Relaxed crystal structures

Li2LaMg (Cmcm), relaxed in r2SCAN:
{"group": "Cmcm", "cell": {"a": 5.359, "b": 11.515, "c": 6.863}, "sites": [["La", "4c", 0, 0.1016, 0.25], ["Li", "8f", 0, 0.3848, 0.0539], ["Mg", "4c", 0, 0.8023, 0.25]]}

Li2LaPd (Cmcm), relaxed in r2SCAN:
{"group": "Cmcm", "cell": {"a": 4.078, "b": 10.262, "c": 8.446}, "sites": [["La", "4c", 0, 0.0556, 0.25], ["Li", "8f", 0, 0.3317, 0.0556], ["Pd", "4c", 0, 0.7663, 0.25]]}

Li2LaAg (Cmcm), relaxed in r2SCAN:
{"group": "Cmcm", "cell": {"a": 4.33, "b": 10.809, "c": 8.155}, "sites": [["La", "4c", 0, 0.0604, 0.25], ["Li", "8f", 0, 0.3404, 0.0559], ["Ag", "4c", 0, 0.7753, 0.25]]}

Li3La (Cmcm), relaxed in r2SCAN:
{"group": "Cmcm", "cell": {"a": 5.341, "b": 11.159, "c": 6.816}, "sites": [["La", "4c", 0, 0.0748, 0.25], ["Li", "8f", 0, 0.3759, 0.0564], ["Li", "4c", 0, 0.7878, 0.25]]}

Li3La (Cmcm), relaxed in r2SCAN:
{"group": "Cmcm", "cell": {"a": 3.285, "b": 19.347, "c": 6.491}, "sites": [["La", "4c", 0, 0.2388, 0.25], ["Li", "8f", 0, 0.6033, 0.9893], ["Li", "4c", 0, 1.0046, 0.25]]}

LiLaMg2 (Cmcm), relaxed in r2SCAN:
{"group": "Cmcm", "cell": {"a": 3.33, "b": 18.935, "c": 6.573}, "sites": [["La", "4c", 0, 0.2385, 0.25], ["Mg", "8f", 0, 0.5975, 1.0047], ["Li", "4c", 0, -0.0009, 0.25]]}

LaY3 (Cmcm), relaxed in PBEsol:
{"group": "Cmcm", "cell": {"a": 3.466, "b": 21.666, "c": 6.868}, "sites": [["La", "4c", 0, 0.2429, 0.25], ["Y", "8f", 0, 0.6166, 1.0018], ["Y", "4c", 0, 0.0023, 0.25]]}

Li2LaCu (Cmcm), relaxed in r2SCAN:
{"group": "Cmcm", "cell": {"a": 4.135, "b": 10.206, "c": 8.338}, "sites": [["La", "4c", 0, 0.0585, 0.25], ["Li", "8f", 0, 0.3357, 0.0563], ["Cu", "4c", 0, 0.7689, 0.25]]}
